Relaxed structures from a DFT study of an adlayer of atomic Al on Al-terminated Al3Ti(110)

They can include metastable forms and reference structures, such as a clean host or a free molecule. Learned potentials proposed many of the starting structures, and made any amorphous part.

A slab (Al67Ti18), relaxed in rev-vdW-DF2 with the first 48 atoms held:
85
Lattice="10.842 0 0 -2.7105 12.9145 0 0 0 25" pbc="T T F"
Al 1.355 2.152 6
Al 4.066 2.152 6
Al 6.776 2.152 6
Al 9.487 2.152 6
Al -1.355 6.457 6
Al 1.355 6.457 6
Al 4.066 6.457 6
Al 6.776 6.457 6
Al -1.355 10.762 6
Al 1.355 10.762 6
Al 4.066 10.762 6
Al 6.776 10.762 6
Al 0 0 7.355
Ti 2.711 0 7.355
Al 5.421 0 7.355
Ti 8.132 0 7.355
Ti 0 4.305 7.355
Al 2.71 4.305 7.355
Ti 5.421 4.305 7.355
Al 8.132 4.305 7.355
Al 0 8.61 7.355
Ti 2.711 8.61 7.355
Al 5.421 8.61 7.355
Ti 8.131 8.61 7.355
Al 1.355 2.152 8.71
Al 4.066 2.152 8.71
Al 6.776 2.152 8.71
Al 9.487 2.152 8.71
Al -1.355 6.457 8.71
Al 1.355 6.457 8.71
Al 4.066 6.457 8.71
Al 6.776 6.457 8.71
Al -1.355 10.762 8.71
Al 1.355 10.762 8.71
Al 4.066 10.762 8.71
Al 6.776 10.762 8.71
Ti 0 0 10.066
Al 2.711 0 10.066
Ti 5.421 0 10.066
Al 8.132 0 10.066
Al 0 4.305 10.066
Ti 2.71 4.305 10.066
Al 5.421 4.305 10.066
Ti 8.132 4.305 10.066
Ti 0 8.61 10.066
Al 2.711 8.61 10.066
Ti 5.421 8.61 10.066
Al 8.131 8.61 10.066
Al 6.774 2.147 11.418
Al 9.488 2.148 11.417
Al 1.357 2.157 11.406
Al 4.062 2.158 11.408
Al -1.354 6.463 11.419
Al 1.358 6.452 11.408
Al 4.063 6.453 11.406
Al 6.774 6.462 11.418
Al -1.356 10.762 11.413
Al 1.355 10.762 11.417
Al 4.066 10.762 11.413
Al 6.776 10.762 11.408
Al 8.13 4.306 12.693
Ti 2.708 0.006 12.784
Ti 8.129 0.001 12.78
Ti -0.019 4.304 12.814
Ti 5.436 4.307 12.814
Ti 2.709 8.604 12.784
Ti 8.13 8.61 12.78
Al 2.709 4.306 12.963
Al -0.003 8.625 12.976
Al 5.419 8.622 12.972
Al 2.71 12.899 12.977
Al 8.129 12.902 12.971
Al 1.352 2.143 14.056
Al 4.067 2.143 14.058
Al 6.792 2.155 14.106
Al 9.465 2.156 14.104
Al 1.349 6.468 14.057
Al 4.065 6.467 14.056
Al 6.793 6.455 14.105
Al 9.467 6.457 14.107
Al -1.352 10.762 14.07
Al 1.353 10.762 14.075
Al 4.057 10.763 14.07
Al 6.774 10.763 14.064
Al 8.132 4.307 15.334

A slab (Al69Ti18), relaxed in rev-vdW-DF2 with the first 48 atoms held:
87
Lattice="10.842 0 0 -2.7105 12.9145 0 0 0 25" pbc="T T F"
Al 1.355 2.152 6
Al 4.066 2.152 6
Al 6.776 2.152 6
Al 9.487 2.152 6
Al -1.355 6.457 6
Al 1.355 6.457 6
Al 4.066 6.457 6
Al 6.776 6.457 6
Al -1.355 10.762 6
Al 1.355 10.762 6
Al 4.066 10.762 6
Al 6.776 10.762 6
Al 0 0 7.355
Ti 2.711 0 7.355
Al 5.421 0 7.355
Ti 8.132 0 7.355
Ti 0 4.305 7.355
Al 2.71 4.305 7.355
Ti 5.421 4.305 7.355
Al 8.132 4.305 7.355
Al 0 8.61 7.355
Ti 2.711 8.61 7.355
Al 5.421 8.61 7.355
Ti 8.131 8.61 7.355
Al 1.355 2.152 8.71
Al 4.066 2.152 8.71
Al 6.776 2.152 8.71
Al 9.487 2.152 8.71
Al -1.355 6.457 8.71
Al 1.355 6.457 8.71
Al 4.066 6.457 8.71
Al 6.776 6.457 8.71
Al -1.355 10.762 8.71
Al 1.355 10.762 8.71
Al 4.066 10.762 8.71
Al 6.776 10.762 8.71
Ti 0 0 10.066
Al 2.711 0 10.066
Ti 5.421 0 10.066
Al 8.132 0 10.066
Al 0 4.305 10.066
Ti 2.71 4.305 10.066
Al 5.421 4.305 10.066
Ti 8.132 4.305 10.066
Ti 0 8.61 10.066
Al 2.711 8.61 10.066
Ti 5.421 8.61 10.066
Al 8.131 8.61 10.066
Al 9.493 2.143 11.421
Al 1.354 2.152 11.407
Al 4.057 2.161 11.422
Al 6.776 2.153 11.438
Al 1.362 6.448 11.421
Al -1.356 6.458 11.438
Al 4.065 6.457 11.407
Al 6.768 6.466 11.422
Al -1.364 10.771 11.422
Al 1.354 10.763 11.438
Al 4.072 10.753 11.421
Al 6.776 10.762 11.407
Al 5.419 0 12.703
Al 8.129 4.304 12.703
Al -0.002 8.61 12.703
Ti 2.725 0.003 12.816
Ti -0.018 4.302 12.815
Ti 5.435 4.307 12.816
Ti 2.692 8.607 12.815
Ti 8.146 8.612 12.816
Ti 5.403 12.912 12.815
Al 10.84 0.001 12.991
Al 2.708 4.306 12.991
Al 5.419 8.611 12.991
Al 4.086 2.134 14.11
Al 1.353 2.152 14.058
Al 9.46 2.172 14.109
Al 6.796 6.438 14.11
Al 1.329 6.477 14.109
Al 4.063 6.457 14.058
Al -1.335 10.743 14.11
Al 4.039 10.782 14.109
Al 6.774 10.762 14.058
Al 6.773 2.151 14.173
Al 9.483 6.456 14.173
Al 1.352 10.761 14.173
Al 5.416 -0.001 15.358
Al 8.127 4.304 15.358
Al -0.005 8.609 15.358

A slab (Al69Ti18), relaxed in rev-vdW-DF2 with the first 48 atoms held:
87
Lattice="10.842 0 0 -2.7105 12.9145 0 0 0 25" pbc="T T F"
Al 1.355 2.152 6
Al 4.066 2.152 6
Al 6.776 2.152 6
Al 9.487 2.152 6
Al -1.355 6.457 6
Al 1.355 6.457 6
Al 4.066 6.457 6
Al 6.776 6.457 6
Al -1.355 10.762 6
Al 1.355 10.762 6
Al 4.066 10.762 6
Al 6.776 10.762 6
Al 0 0 7.355
Ti 2.711 0 7.355
Al 5.421 0 7.355
Ti 8.132 0 7.355
Ti 0 4.305 7.355
Al 2.71 4.305 7.355
Ti 5.421 4.305 7.355
Al 8.132 4.305 7.355
Al 0 8.61 7.355
Ti 2.711 8.61 7.355
Al 5.421 8.61 7.355
Ti 8.131 8.61 7.355
Al 1.355 2.152 8.71
Al 4.066 2.152 8.71
Al 6.776 2.152 8.71
Al 9.487 2.152 8.71
Al -1.355 6.457 8.71
Al 1.355 6.457 8.71
Al 4.066 6.457 8.71
Al 6.776 6.457 8.71
Al -1.355 10.762 8.71
Al 1.355 10.762 8.71
Al 4.066 10.762 8.71
Al 6.776 10.762 8.71
Ti 0 0 10.066
Al 2.711 0 10.066
Ti 5.421 0 10.066
Al 8.132 0 10.066
Al 0 4.305 10.066
Ti 2.71 4.305 10.066
Al 5.421 4.305 10.066
Ti 8.132 4.305 10.066
Ti 0 8.61 10.066
Al 2.711 8.61 10.066
Ti 5.421 8.61 10.066
Al 8.131 8.61 10.066
Al 1.356 2.15 11.427
Al 4.065 2.15 11.428
Al 6.78 2.162 11.406
Al 9.484 2.163 11.407
Al -1.354 6.457 11.414
Al 1.355 6.458 11.418
Al 4.065 6.458 11.414
Al 6.776 6.457 11.418
Al -1.354 10.765 11.428
Al 1.355 10.765 11.427
Al 4.069 10.752 11.408
Al 6.773 10.753 11.406
Al 5.429 0 12.695
Ti 8.132 0.001 12.723
Al 10.835 0 12.695
Ti 2.711 0 12.849
Ti 0 4.303 12.784
Ti 5.422 4.304 12.782
Ti 2.711 8.612 12.784
Ti 8.132 8.611 12.782
Al 8.131 4.337 12.979
Al 2.712 4.356 12.975
Al -0.001 8.559 12.975
Al 5.422 8.578 12.979
Al 1.341 2.184 14.114
Al 4.082 2.185 14.112
Al 6.751 2.179 14.08
Al 9.514 2.179 14.081
Al 1.356 6.458 14.084
Al 4.07 6.464 14.082
Al 6.777 6.458 14.081
Al 9.483 6.451 14.082
Al -1.37 10.73 14.112
Al 1.371 10.731 14.114
Al 4.04 10.736 14.082
Al 6.803 10.737 14.081
Al 0.009 -0.001 15.357
Al 5.417 0.002 15.357
Al 8.133 0.001 15.48

A slab (Al69Ti18), relaxed in rev-vdW-DF2 with the first 48 atoms held:
87
Lattice="10.842 0 0 -2.7105 12.9145 0 0 0 25" pbc="T T F"
Al 1.355 2.152 6
Al 4.066 2.152 6
Al 6.776 2.152 6
Al 9.487 2.152 6
Al -1.355 6.457 6
Al 1.355 6.457 6
Al 4.066 6.457 6
Al 6.776 6.457 6
Al -1.355 10.762 6
Al 1.355 10.762 6
Al 4.066 10.762 6
Al 6.776 10.762 6
Al 0 0 7.355
Ti 2.711 0 7.355
Al 5.421 0 7.355
Ti 8.132 0 7.355
Ti 0 4.305 7.355
Al 2.71 4.305 7.355
Ti 5.421 4.305 7.355
Al 8.132 4.305 7.355
Al 0 8.61 7.355
Ti 2.711 8.61 7.355
Al 5.421 8.61 7.355
Ti 8.131 8.61 7.355
Al 1.355 2.152 8.71
Al 4.066 2.152 8.71
Al 6.776 2.152 8.71
Al 9.487 2.152 8.71
Al -1.355 6.457 8.71
Al 1.355 6.457 8.71
Al 4.066 6.457 8.71
Al 6.776 6.457 8.71
Al -1.355 10.762 8.71
Al 1.355 10.762 8.71
Al 4.066 10.762 8.71
Al 6.776 10.762 8.71
Ti 0 0 10.066
Al 2.711 0 10.066
Ti 5.421 0 10.066
Al 8.132 0 10.066
Al 0 4.305 10.066
Ti 2.71 4.305 10.066
Al 5.421 4.305 10.066
Ti 8.132 4.305 10.066
Ti 0 8.61 10.066
Al 2.711 8.61 10.066
Ti 5.421 8.61 10.066
Al 8.131 8.61 10.066
Al 4.067 2.148 11.421
Al 6.776 2.149 11.42
Al 1.355 2.155 11.439
Al 9.486 2.154 11.439
Al -1.353 6.459 11.418
Al 1.353 6.459 11.422
Al 4.064 6.457 11.426
Al 6.777 6.457 11.424
Al -1.35 10.756 11.424
Al 1.359 10.766 11.415
Al 4.061 10.766 11.418
Al 6.772 10.756 11.422
Al 2.711 4.322 12.696
Al 8.131 4.319 12.695
Al 8.132 12.876 12.7
Ti 2.694 0.005 12.81
Ti 8.149 0.005 12.809
Ti 0 4.302 12.843
Ti 5.421 4.301 12.844
Ti 2.711 8.608 12.789
Ti 8.131 8.607 12.786
Al -0.002 8.614 13.005
Al 5.423 8.615 13.009
Al 2.711 12.907 12.993
Al 4.04 2.163 14.106
Al 6.802 2.161 14.106
Al 1.377 6.453 14.113
Al 4.047 6.462 14.119
Al 6.79 6.458 14.114
Al 9.466 6.453 14.109
Al -1.368 10.769 14.115
Al 1.358 10.756 14.072
Al 4.064 10.755 14.072
Al 6.791 10.768 14.117
Al 1.352 2.145 14.172
Al 9.49 2.144 14.17
Al 2.714 4.31 15.344
Al 8.125 4.311 15.343
Al -2.708 12.902 15.353

A slab (Al69Ti18), relaxed in rev-vdW-DF2 with the first 48 atoms held:
87
Lattice="10.842 0 0 -2.7105 12.9145 0 0 0 25" pbc="T T F"
Al 1.355 2.152 6
Al 4.066 2.152 6
Al 6.776 2.152 6
Al 9.487 2.152 6
Al -1.355 6.457 6
Al 1.355 6.457 6
Al 4.066 6.457 6
Al 6.776 6.457 6
Al -1.355 10.762 6
Al 1.355 10.762 6
Al 4.066 10.762 6
Al 6.776 10.762 6
Al 0 0 7.355
Ti 2.711 0 7.355
Al 5.421 0 7.355
Ti 8.132 0 7.355
Ti 0 4.305 7.355
Al 2.71 4.305 7.355
Ti 5.421 4.305 7.355
Al 8.132 4.305 7.355
Al 0 8.61 7.355
Ti 2.711 8.61 7.355
Al 5.421 8.61 7.355
Ti 8.131 8.61 7.355
Al 1.355 2.152 8.71
Al 4.066 2.152 8.71
Al 6.776 2.152 8.71
Al 9.487 2.152 8.71
Al -1.355 6.457 8.71
Al 1.355 6.457 8.71
Al 4.066 6.457 8.71
Al 6.776 6.457 8.71
Al -1.355 10.762 8.71
Al 1.355 10.762 8.71
Al 4.066 10.762 8.71
Al 6.776 10.762 8.71
Ti 0 0 10.066
Al 2.711 0 10.066
Ti 5.421 0 10.066
Al 8.132 0 10.066
Al 0 4.305 10.066
Ti 2.71 4.305 10.066
Al 5.421 4.305 10.066
Ti 8.132 4.305 10.066
Ti 0 8.61 10.066
Al 2.711 8.61 10.066
Ti 5.421 8.61 10.066
Al 8.131 8.61 10.066
Al 1.351 2.149 11.425
Al 4.074 2.148 11.421
Al 6.78 2.155 11.407
Al 9.483 2.155 11.414
Al -1.353 6.455 11.406
Al 1.348 6.464 11.44
Al 4.067 6.451 11.417
Al 6.786 6.451 11.421
Al -1.346 10.756 11.414
Al 1.355 10.761 11.426
Al 4.061 10.773 11.399
Al 6.782 10.763 11.428
Al 2.716 4.273 12.702
Ti 2.723 8.598 12.746
Al 5.42 8.624 12.691
Ti 8.138 0.001 12.793
Ti 0.019 4.31 12.813
Ti 5.42 4.301 12.8
Ti 8.121 8.603 12.815
Ti 0.004 12.911 12.8
Al -0.008 8.625 12.905
Al 0.009 0.009 12.999
Al 8.142 4.289 12.974
Al 2.711 12.899 13.006
Al 6.783 2.141 14.064
Al 9.497 2.149 14.07
Al 1.379 2.159 14.123
Al 4.059 2.159 14.118
Al 4.096 6.418 14.125
Al 6.773 6.444 14.105
Al -1.348 6.468 14.059
Al -1.355 10.762 14.073
Al 1.336 10.763 14.114
Al 4.119 10.779 14.074
Al 6.779 10.777 14.12
Al 1.364 6.44 14.159
Al 2.732 4.307 15.356
Al 5.454 8.602 15.366
Al 2.717 8.63 15.501

A slab (Al72Ti18), relaxed in rev-vdW-DF2 with the first 48 atoms held:
90
Lattice="10.842 0 0 -2.7105 12.9145 0 0 0 25" pbc="T T F"
Al 1.355 2.152 6
Al 4.066 2.152 6
Al 6.776 2.152 6
Al 9.487 2.152 6
Al -1.355 6.457 6
Al 1.355 6.457 6
Al 4.066 6.457 6
Al 6.776 6.457 6
Al -1.355 10.762 6
Al 1.355 10.762 6
Al 4.066 10.762 6
Al 6.776 10.762 6
Al 0 0 7.355
Ti 2.711 0 7.355
Al 5.421 0 7.355
Ti 8.132 0 7.355
Ti 0 4.305 7.355
Al 2.71 4.305 7.355
Ti 5.421 4.305 7.355
Al 8.132 4.305 7.355
Al 0 8.61 7.355
Ti 2.711 8.61 7.355
Al 5.421 8.61 7.355
Ti 8.131 8.61 7.355
Al 1.355 2.152 8.71
Al 4.066 2.152 8.71
Al 6.776 2.152 8.71
Al 9.487 2.152 8.71
Al -1.355 6.457 8.71
Al 1.355 6.457 8.71
Al 4.066 6.457 8.71
Al 6.776 6.457 8.71
Al -1.355 10.762 8.71
Al 1.355 10.762 8.71
Al 4.066 10.762 8.71
Al 6.776 10.762 8.71
Ti 0 0 10.066
Al 2.711 0 10.066
Ti 5.421 0 10.066
Al 8.132 0 10.066
Al 0 4.305 10.066
Ti 2.71 4.305 10.066
Al 5.421 4.305 10.066
Ti 8.132 4.305 10.066
Ti 0 8.61 10.066
Al 2.711 8.61 10.066
Ti 5.421 8.61 10.066
Al 8.131 8.61 10.066
Al 4.076 2.143 11.426
Al 1.355 2.152 11.428
Al 6.776 2.152 11.415
Al 9.477 2.161 11.426
Al 6.786 6.449 11.419
Al 9.479 6.449 11.415
Al 1.351 6.46 11.433
Al 4.065 6.459 11.435
Al -1.351 10.759 11.433
Al 1.363 10.77 11.415
Al 4.056 10.771 11.419
Al 6.777 10.761 11.435
Al -0.002 0.03 12.705
Al 2.712 4.275 12.705
Ti 2.712 8.6 12.696
Ti 8.13 8.619 12.696
Ti 0.013 4.307 12.825
Ti 5.41 4.313 12.828
Al 0 8.61 12.758
Al 5.421 8.61 12.76
Ti -0.013 12.912 12.825
Ti 5.432 12.906 12.828
Al 5.419 0.004 13.024
Al 8.133 4.3 13.024
Al 9.495 2.138 14.125
Al 4.057 2.166 14.125
Al 6.776 2.152 14.074
Al -1.334 6.48 14.096
Al 6.757 6.479 14.097
Al 1.334 10.739 14.096
Al 4.085 10.74 14.097
Al 1.355 2.152 14.178
Al 1.352 6.449 14.16
Al 4.07 6.459 14.163
Al -1.352 10.771 14.16
Al 6.772 10.761 14.163
Al 2.722 4.312 15.366
Al 8.121 12.907 15.366
Al 2.708 8.624 15.526
Al 8.134 8.596 15.526
Al 0 8.61 15.576
Al 5.421 8.61 15.574

A slab (Al72Ti18), relaxed in rev-vdW-DF2 with the first 48 atoms held:
90
Lattice="10.842 0 0 -2.7105 12.9145 0 0 0 25" pbc="T T F"
Al 1.355 2.152 6
Al 4.066 2.152 6
Al 6.776 2.152 6
Al 9.487 2.152 6
Al -1.355 6.457 6
Al 1.355 6.457 6
Al 4.066 6.457 6
Al 6.776 6.457 6
Al -1.355 10.762 6
Al 1.355 10.762 6
Al 4.066 10.762 6
Al 6.776 10.762 6
Al 0 0 7.355
Ti 2.711 0 7.355
Al 5.421 0 7.355
Ti 8.132 0 7.355
Ti 0 4.305 7.355
Al 2.71 4.305 7.355
Ti 5.421 4.305 7.355
Al 8.132 4.305 7.355
Al 0 8.61 7.355
Ti 2.711 8.61 7.355
Al 5.421 8.61 7.355
Ti 8.131 8.61 7.355
Al 1.355 2.152 8.71
Al 4.066 2.152 8.71
Al 6.776 2.152 8.71
Al 9.487 2.152 8.71
Al -1.355 6.457 8.71
Al 1.355 6.457 8.71
Al 4.066 6.457 8.71
Al 6.776 6.457 8.71
Al -1.355 10.762 8.71
Al 1.355 10.762 8.71
Al 4.066 10.762 8.71
Al 6.776 10.762 8.71
Ti 0 0 10.066
Al 2.711 0 10.066
Ti 5.421 0 10.066
Al 8.132 0 10.066
Al 0 4.305 10.066
Ti 2.71 4.305 10.066
Al 5.421 4.305 10.066
Ti 8.132 4.305 10.066
Ti 0 8.61 10.066
Al 2.711 8.61 10.066
Ti 5.421 8.61 10.066
Al 8.131 8.61 10.066
Al 1.356 2.152 11.44
Al 4.066 2.152 11.444
Al 6.777 2.152 11.44
Al 9.487 2.152 11.444
Al -1.354 6.457 11.441
Al 1.356 6.458 11.444
Al 4.066 6.457 11.44
Al 6.777 6.457 11.444
Al -1.355 10.763 11.444
Al 1.356 10.762 11.44
Al 4.066 10.763 11.444
Al 6.777 10.762 11.44
Al 0 -0.001 12.72
Al 5.421 0 12.719
Al 2.711 4.304 12.72
Al 8.132 4.304 12.72
Al 0 8.61 12.72
Al 5.421 8.61 12.719
Ti 2.71 0 12.836
Ti 8.131 0 12.835
Ti 0 4.305 12.837
Ti 5.421 4.305 12.837
Ti 2.711 8.609 12.836
Ti 8.131 8.609 12.837
Al 9.488 2.149 14.182
Al 1.357 2.151 14.181
Al 4.067 2.15 14.182
Al 6.778 2.152 14.181
Al -1.354 6.458 14.182
Al 1.357 6.457 14.182
Al 4.067 6.458 14.181
Al 6.778 6.456 14.182
Al -1.354 10.761 14.182
Al 1.357 10.762 14.181
Al 4.067 10.762 14.182
Al 6.777 10.764 14.181
Al 5.423 -0.001 15.384
Al 2.712 4.304 15.383
Al 8.135 4.303 15.384
Al 0.002 8.609 15.385
Al 5.424 8.609 15.383
Al -2.707 12.913 15.386

A slab (Al72Ti18), relaxed in rev-vdW-DF2 with the first 48 atoms held:
90
Lattice="10.842 0 0 -2.7105 12.9145 0 0 0 25" pbc="T T F"
Al 1.355 2.152 6
Al 4.066 2.152 6
Al 6.776 2.152 6
Al 9.487 2.152 6
Al -1.355 6.457 6
Al 1.355 6.457 6
Al 4.066 6.457 6
Al 6.776 6.457 6
Al -1.355 10.762 6
Al 1.355 10.762 6
Al 4.066 10.762 6
Al 6.776 10.762 6
Al 0 0 7.355
Ti 2.711 0 7.355
Al 5.421 0 7.355
Ti 8.132 0 7.355
Ti 0 4.305 7.355
Al 2.71 4.305 7.355
Ti 5.421 4.305 7.355
Al 8.132 4.305 7.355
Al 0 8.61 7.355
Ti 2.711 8.61 7.355
Al 5.421 8.61 7.355
Ti 8.131 8.61 7.355
Al 1.355 2.152 8.71
Al 4.066 2.152 8.71
Al 6.776 2.152 8.71
Al 9.487 2.152 8.71
Al -1.355 6.457 8.71
Al 1.355 6.457 8.71
Al 4.066 6.457 8.71
Al 6.776 6.457 8.71
Al -1.355 10.762 8.71
Al 1.355 10.762 8.71
Al 4.066 10.762 8.71
Al 6.776 10.762 8.71
Ti 0 0 10.066
Al 2.711 0 10.066
Ti 5.421 0 10.066
Al 8.132 0 10.066
Al 0 4.305 10.066
Ti 2.71 4.305 10.066
Al 5.421 4.305 10.066
Ti 8.132 4.305 10.066
Ti 0 8.61 10.066
Al 2.711 8.61 10.066
Ti 5.421 8.61 10.066
Al 8.131 8.61 10.066
Al 6.769 2.148 11.449
Al 9.485 2.145 11.448
Al 1.352 2.161 11.423
Al 4.052 2.161 11.426
Al 1.351 6.456 11.434
Al 4.064 6.46 11.425
Al 6.766 6.462 11.426
Al 9.478 6.458 11.433
Al -1.36 10.755 11.425
Al 1.345 10.755 11.424
Al 4.062 10.763 11.435
Al 6.767 10.764 11.431
Al 2.698 4.334 12.705
Al 8.118 4.339 12.716
Al -0.014 8.594 12.711
Al 2.695 12.89 12.708
Al 8.119 12.891 12.706
Ti 2.698 0.003 12.772
Ti 8.118 0.005 12.839
Ti -0.015 4.308 12.836
Ti 5.41 4.302 12.835
Ti 2.684 8.605 12.823
Ti 8.131 8.607 12.82
Al 5.407 8.582 13.029
Al 1.332 2.187 14.133
Al 4.062 2.18 14.136
Al 4.035 6.433 14.125
Al 6.781 6.442 14.119
Al -1.38 10.719 14.145
Al 1.35 10.721 14.146
Al 4.037 10.745 14.126
Al 6.776 10.747 14.126
Al 6.765 2.179 14.186
Al 9.47 2.187 14.179
Al 1.341 6.458 14.18
Al 9.476 6.47 14.177
Al 10.821 0 15.394
Al 2.703 4.296 15.376
Al 8.117 4.322 15.388
Al -0.008 8.614 15.381
Al 2.701 12.91 15.396
Al -0.017 12.913 15.51

A slab (Al72Ti18), relaxed in rev-vdW-DF2 with the first 48 atoms held:
90
Lattice="10.842 0 0 -2.7105 12.9145 0 0 0 25" pbc="T T F"
Al 1.355 2.152 6
Al 4.066 2.152 6
Al 6.776 2.152 6
Al 9.487 2.152 6
Al -1.355 6.457 6
Al 1.355 6.457 6
Al 4.066 6.457 6
Al 6.776 6.457 6
Al -1.355 10.762 6
Al 1.355 10.762 6
Al 4.066 10.762 6
Al 6.776 10.762 6
Al 0 0 7.355
Ti 2.711 0 7.355
Al 5.421 0 7.355
Ti 8.132 0 7.355
Ti 0 4.305 7.355
Al 2.71 4.305 7.355
Ti 5.421 4.305 7.355
Al 8.132 4.305 7.355
Al 0 8.61 7.355
Ti 2.711 8.61 7.355
Al 5.421 8.61 7.355
Ti 8.131 8.61 7.355
Al 1.355 2.152 8.71
Al 4.066 2.152 8.71
Al 6.776 2.152 8.71
Al 9.487 2.152 8.71
Al -1.355 6.457 8.71
Al 1.355 6.457 8.71
Al 4.066 6.457 8.71
Al 6.776 6.457 8.71
Al -1.355 10.762 8.71
Al 1.355 10.762 8.71
Al 4.066 10.762 8.71
Al 6.776 10.762 8.71
Ti 0 0 10.066
Al 2.711 0 10.066
Ti 5.421 0 10.066
Al 8.132 0 10.066
Al 0 4.305 10.066
Ti 2.71 4.305 10.066
Al 5.421 4.305 10.066
Ti 8.132 4.305 10.066
Ti 0 8.61 10.066
Al 2.711 8.61 10.066
Ti 5.421 8.61 10.066
Al 8.131 8.61 10.066
Al 6.776 2.147 11.445
Al 9.49 2.148 11.445
Al 1.361 2.163 11.411
Al 4.059 2.164 11.413
Al -1.355 6.46 11.433
Al 1.361 6.453 11.427
Al 4.062 6.453 11.424
Al 6.774 6.459 11.433
Al -1.357 10.754 11.424
Al 1.354 10.753 11.424
Al 4.069 10.762 11.447
Al 6.776 10.764 11.444
Al 0.005 0.015 12.702
Al 5.416 0.014 12.704
Al 8.131 4.329 12.719
Al 0.002 8.574 12.707
Al 5.421 8.568 12.714
Ti -0.014 4.311 12.825
Ti 5.435 4.304 12.824
Ti 2.713 8.608 12.83
Ti 8.131 8.608 12.832
Ti 0 12.898 12.751
Ti 5.421 12.912 12.862
Al 2.71 4.319 13.033
Al 1.331 2.165 14.088
Al 4.091 2.165 14.09
Al 1.341 6.472 14.126
Al 4.082 6.464 14.12
Al -1.361 10.721 14.137
Al 1.364 10.726 14.14
Al 6.78 2.19 14.186
Al 9.487 2.192 14.184
Al -1.356 6.464 14.178
Al 6.777 6.454 14.17
Al 4.067 10.731 14.177
Al 6.775 10.727 14.175
Al 8.134 4.323 15.393
Al 0.008 8.612 15.38
Al 5.414 8.59 15.393
Al 2.718 12.909 15.389
Al 8.125 12.906 15.387
Al 2.709 0.002 15.495

A slab (Al75Ti18), relaxed in rev-vdW-DF2 with the first 48 atoms held:
93
Lattice="10.842 0 0 -2.7105 12.9145 0 0 0 25" pbc="T T F"
Al 1.355 2.152 6
Al 4.066 2.152 6
Al 6.776 2.152 6
Al 9.487 2.152 6
Al -1.355 6.457 6
Al 1.355 6.457 6
Al 4.066 6.457 6
Al 6.776 6.457 6
Al -1.355 10.762 6
Al 1.355 10.762 6
Al 4.066 10.762 6
Al 6.776 10.762 6
Al 0 0 7.355
Ti 2.711 0 7.355
Al 5.421 0 7.355
Ti 8.132 0 7.355
Ti 0 4.305 7.355
Al 2.71 4.305 7.355
Ti 5.421 4.305 7.355
Al 8.132 4.305 7.355
Al 0 8.61 7.355
Ti 2.711 8.61 7.355
Al 5.421 8.61 7.355
Ti 8.131 8.61 7.355
Al 1.355 2.152 8.71
Al 4.066 2.152 8.71
Al 6.776 2.152 8.71
Al 9.487 2.152 8.71
Al -1.355 6.457 8.71
Al 1.355 6.457 8.71
Al 4.066 6.457 8.71
Al 6.776 6.457 8.71
Al -1.355 10.762 8.71
Al 1.355 10.762 8.71
Al 4.066 10.762 8.71
Al 6.776 10.762 8.71
Ti 0 0 10.066
Al 2.711 0 10.066
Ti 5.421 0 10.066
Al 8.132 0 10.066
Al 0 4.305 10.066
Ti 2.71 4.305 10.066
Al 5.421 4.305 10.066
Ti 8.132 4.305 10.066
Ti 0 8.61 10.066
Al 2.711 8.61 10.066
Ti 5.421 8.61 10.066
Al 8.131 8.61 10.066
Al 4.074 2.145 11.427
Al 6.768 2.145 11.425
Al 1.355 2.152 11.433
Al 9.487 2.152 11.432
Al -1.355 6.457 11.429
Al 1.35 6.46 11.433
Al 4.066 6.457 11.434
Al 6.783 6.455 11.433
Al -1.355 10.763 11.432
Al 1.364 10.77 11.425
Al 4.058 10.77 11.427
Al 6.778 10.762 11.433
Al 0.001 0 12.709
Ti 0 4.298 12.723
Ti 5.422 4.317 12.687
Ti 2.711 8.598 12.687
Ti 8.133 8.616 12.723
Ti 2.702 0.001 12.849
Al 2.719 4.295 12.786
Al 8.124 4.295 12.78
Al 0.009 8.619 12.781
Al 5.415 8.619 12.786
Ti 5.431 12.913 12.848
Al 5.422 0 13.085
Al 4.056 2.184 14.119
Al 6.786 2.187 14.118
Al -1.354 6.457 14.144
Al 1.348 10.727 14.118
Al 4.077 10.73 14.119
Al 1.363 2.153 14.165
Al 9.48 2.152 14.165
Al 1.356 6.462 14.155
Al 4.067 6.457 14.17
Al 6.778 6.452 14.155
Al -1.346 10.762 14.165
Al 6.771 10.761 14.165
Al 0.002 0 15.374
Al 5.424 4.304 15.533
Al 2.712 8.61 15.533
Al 0.004 4.309 15.565
Al 2.708 4.34 15.611
Al 8.142 4.344 15.605
Al -0.006 8.569 15.606
Al 5.428 8.575 15.611
Al 8.132 8.605 15.565
